Relaxed structures: Im-3m Ta(100) on Fm-3m HfN(100)

1 cell of Ta(100) on 1 of HfN(100), with [010] along [011]; the film is strained by −3.1% and −3.1% in the plane and +4.3% along its normal. The learned potential PET-MAD placed the film on the substrate, for up to three pairs of terminations. DFT then relaxed up to 6 Å on each side of the interface, with the rest of the substrate held and the rest of the film rigid, and the same atoms of each slab alone.

The strained slab of Im-3m Ta(100) alone (Ta7), relaxed in r2SCAN+rVV10:
7
Lattice="3.192 0 0 0 3.192 0 0 0 23.04" pbc="T T F"
Ta 1.604 1.606 6.482
Ta 0.008 0.01 8.061
Ta 1.604 1.606 9.736
Ta 0.008 0.01 11.518
Ta 1.601 1.605 13.253
Ta 0.004 0.009 14.97
Ta 1.599 1.607 16.514
